Relaxed crystal structures

Na2Al2TeS3 (C2), relaxed in r2SCAN:
{"group": "C2", "cell": {"a": 11.181, "b": 6.353, "c": 6.616, "beta": 121.86}, "sites": [["Na", "4c", 0.1553, 0, 0.8832], ["Al", "4c", 0.133, 0.4488, 0.3981], ["Te", "2a", 0, 0.6624, 0], ["S", "2b", 0, 0.2664, 0.5], ["S", "4c", 0.2477, 0.703, 0.6739]]}

Na2Al2TeS3 (Fmm2), relaxed in r2SCAN:
{"group": "Fmm2", "cell": {"a": 6.225, "b": 10.41, "c": 11.447}, "sites": [["Na", "8b", 0.25, 0.25, 0.25], ["Al", "8d", 0.26, 0, -0.0397], ["Te", "4a", 0, 0, 0.141], ["S", "4a", 0, 0, 0.8176], ["S", "8c", 0, 0.3367, -0.0414]]}
